Relaxed crystal structures

TaCo3Ga2 (P-3m1), relaxed in r2SCAN:
{"group": "P-3m1", "cell": {"a": 4.126, "c": 5.093}, "sites": [["Ta", "1a", 0, 0, 0], ["Co", "1b", 0, 0, 0.5], ["Co", "2d", "1/3", "2/3", 0.1654], ["Ga", "2d", "1/3", "2/3", 0.6655]]}

TaCo3Ga2 (P-3m1), relaxed in PBEsol:
{"group": "P-3m1", "cell": {"a": 4.106, "c": 5.065}, "sites": [["Ta", "1a", 0, 0, 0], ["Co", "1b", 0, 0, 0.5], ["Co", "2d", "1/3", "2/3", 0.1666], ["Ga", "2d", "1/3", "2/3", 0.6666]]}

Ta4BS5 (C2/m), relaxed in r2SCAN:
{"group": "C2/m", "cell": {"a": 15.341, "b": 3.386, "c": 6.941, "beta": 103.11}, "sites": [["Ta", "4i", 0.1438, 0, 0.0763], ["Ta", "4i", 0.499, 0, 0.2156], ["B", "2a", 0, 0, 0], ["S", "2c", 0, 0, 0.5], ["S", "4i", 0.3289, 0, 0.1643], ["S", "4i", 0.3371, 0, 0.6639]]}
